Relaxed surfaces of IrNb3Mo2Te8 (P1)

Miller indices refer to the conventional cell with roughly a = 7.2 Å, b = 7.2 Å, c = 7.2 Å, alpha = 94.5°, beta = 92.7°, gamma = 92.0°. A slab's termination, or an adsorbate's site, needn't be the most stable one. Unless it was free, the lattice is the bulk crystal's, which may come from another functional.

A (010) slab (2 Ir, 4 Mo, 6 Nb and 16 Te atoms), relaxed in RPBE with the first 14 atoms held:
28
Lattice="7.3091 0 0 0.2979 7.3776 0 0 0 27.8633" pbc="T T F"
Te 0.682 0.475 6.13
Te 4.184 1.818 6.922
Te 7.238 4.4 7.195
Mo 5.929 6.916 7.216
Te 3.736 5.419 8.18
Nb 6.608 1.729 8.322
Nb 1.206 6.63 8.654
Mo 4.365 0.454 9.335
Nb 6.168 5.295 9.654
Te 1.733 1.652 9.802
Ir 6.795 0.374 10.836
Te 5.344 2.679 10.753
Te 1.127 5.414 11.223
Te 4.785 6.588 11.787
Te 0.241 0.885 13.603
Te 3.642 2.177 14.395
Mo 5.394 7.205 14.604
Te 6.687 4.709 14.675
Te 3.186 5.71 15.631
Nb 6.053 2.068 15.725
Nb 0.612 6.868 16.079
Mo 3.8 0.726 16.737
Nb 5.614 5.556 17.13
Te 1.153 1.94 17.282
Ir 6.222 0.667 18.161
Te 4.808 2.951 18.199
Te 0.542 5.799 18.74
Te 4.296 6.926 19.219

A (010) slab with H added as an adsorbate (1 H, 2 Ir, 4 Mo, 6 Nb and 16 Te atoms), relaxed in RPBE with the first 14 atoms held:
29
Lattice="7.3091 0 0 0.2979 7.3776 0 0 0 27.8633" pbc="T T F"
Te 0.682 0.475 6.13
Te 4.184 1.818 6.922
Te 7.238 4.4 7.195
Mo 5.929 6.916 7.216
Te 3.736 5.419 8.18
Nb 6.608 1.729 8.322
Nb 1.206 6.63 8.654
Mo 4.365 0.454 9.335
Nb 6.168 5.295 9.654
Te 1.733 1.652 9.802
Ir 6.795 0.374 10.836
Te 5.344 2.679 10.753
Te 1.127 5.414 11.223
Te 4.785 6.588 11.787
Te 0.238 0.904 13.573
Te 3.658 2.152 14.351
Te 6.709 4.698 14.63
Mo 5.44 7.204 14.61
Te 3.217 5.672 15.6
Nb 6.035 2.091 15.745
Nb 0.637 6.823 16.042
Mo 3.829 0.708 16.706
Nb 5.629 5.507 17.111
Te 1.175 1.889 17.197
Ir 6.251 0.625 18.182
Te 4.819 2.919 18.211
Te 0.582 5.718 18.686
Te 4.287 6.878 19.176
H 6.713 0.997 19.688

A (010) slab with H added as an adsorbate (1 H, 2 Ir, 4 Mo, 6 Nb and 16 Te atoms), relaxed in RPBE with the first 14 atoms held:
29
Lattice="7.3091 0 0 0.2979 7.3776 0 0 0 27.8633" pbc="T T F"
Te 4.286 6.942 6.142
Te 0.527 5.819 6.632
Ir 6.209 0.69 7.202
Te 4.791 2.974 7.161
Te 1.137 1.961 8.092
Nb 5.598 5.577 8.239
Mo 3.785 0.748 8.619
Nb 0.589 6.893 9.295
Nb 6.029 2.096 9.635
Te 3.166 5.749 9.74
Te 6.676 4.719 10.692
Mo 5.391 7.232 10.752
Te 3.619 2.175 10.968
Te 0.194 0.918 11.787
Te 4.916 6.696 13.683
Te 1.365 5.546 14.262
Ir 6.933 0.484 14.521
Te 5.452 2.772 14.771
Te 1.822 1.907 15.243
Nb 6.378 5.502 15.82
Mo 4.476 0.522 16.199
Nb 1.769 6.961 16.659
Nb 6.896 1.783 17.042
H 2.958 0.585 17.314
Te 4.065 5.389 17.401
Te 0.402 4.498 18.122
Mo 6.291 6.892 18.176
Te 4.639 1.855 18.652
Te 0.986 0.555 19.233

A (010) slab with S added as an adsorbate (2 Ir, 4 Mo, 6 Nb, 1 S and 16 Te atoms), relaxed in RPBE with the first 14 atoms held:
29
Lattice="7.3091 0 0 0.2979 7.3776 0 0 0 27.8633" pbc="T T F"
Te 4.286 6.942 6.142
Te 0.527 5.819 6.632
Ir 6.209 0.69 7.202
Te 4.791 2.974 7.161
Te 1.137 1.961 8.092
Nb 5.598 5.577 8.239
Mo 3.785 0.748 8.619
Nb 0.589 6.893 9.295
Nb 6.029 2.096 9.635
Te 3.166 5.749 9.74
Te 6.676 4.719 10.692
Mo 5.391 7.232 10.752
Te 3.619 2.175 10.968
Te 0.194 0.918 11.787
Te 4.818 6.649 13.595
Te 1.144 5.426 14.199
Ir 6.806 0.407 14.541
Te 5.388 2.724 14.65
Te 1.731 1.739 15.478
Nb 6.173 5.389 15.742
Mo 4.342 0.518 16.047
Nb 1.263 6.704 16.709
Nb 6.642 1.764 17.07
Te 3.774 5.463 17.182
Te 7.331 4.493 18.195
Te 4.206 2.027 18.312
Mo 5.834 6.898 18.441
Te 0.728 0.47 19.209
S 4.703 7.362 20.275

A (010) slab with S added as an adsorbate (2 Ir, 4 Mo, 6 Nb, 1 S and 16 Te atoms), relaxed in RPBE with the first 14 atoms held:
29
Lattice="7.3091 0 0 0.2979 7.3776 0 0 0 27.8633" pbc="T T F"
Te 4.286 6.942 6.142
Te 0.527 5.819 6.632
Ir 6.209 0.69 7.202
Te 4.791 2.974 7.161
Te 1.137 1.961 8.092
Nb 5.598 5.577 8.239
Mo 3.785 0.748 8.619
Nb 0.589 6.893 9.295
Nb 6.029 2.096 9.635
Te 3.166 5.749 9.74
Te 6.676 4.719 10.692
Mo 5.391 7.232 10.752
Te 3.619 2.175 10.968
Te 0.194 0.918 11.787
Te 4.795 6.667 13.552
Te 1.103 5.474 14.263
Ir 6.766 0.452 14.521
Te 5.327 2.763 14.678
Te 1.647 1.755 15.497
Nb 6.083 5.507 15.798
Mo 4.323 0.524 16
Nb 1.162 6.725 16.773
Nb 6.528 1.693 17.077
Te 3.741 5.602 17.362
Te 7.252 4.51 18.179
Te 4.049 1.791 18.401
Mo 5.724 6.9 18.927
Te 0.637 0.51 19.273
S 5.2 6.635 20.971

A (010) slab (2 Ir, 4 Mo, 6 Nb and 16 Te atoms), relaxed in RPBE with the first 14 atoms held:
28
Lattice="7.3091 0 0 0.2979 7.3776 0 0 0 27.8633" pbc="T T F"
Te 4.286 6.942 6.142
Te 0.527 5.819 6.632
Ir 6.209 0.69 7.202
Te 4.791 2.974 7.161
Te 1.137 1.961 8.092
Nb 5.598 5.577 8.239
Mo 3.785 0.748 8.619
Nb 0.589 6.893 9.295
Nb 6.029 2.096 9.635
Te 3.166 5.749 9.74
Te 6.676 4.719 10.692
Mo 5.391 7.232 10.752
Te 3.619 2.175 10.968
Te 0.194 0.918 11.787
Te 4.798 6.625 13.614
Te 1.133 5.444 14.201
Ir 6.803 0.429 14.524
Te 5.37 2.744 14.666
Te 1.765 1.755 15.47
Nb 6.186 5.379 15.768
Mo 4.394 0.52 16.056
Nb 1.29 6.764 16.7
Nb 6.667 1.779 17.044
Te 3.768 5.501 17.255
Te 7.307 4.454 18.178
Mo 5.983 6.974 18.177
Te 4.248 1.876 18.475
Te 0.739 0.52 19.242
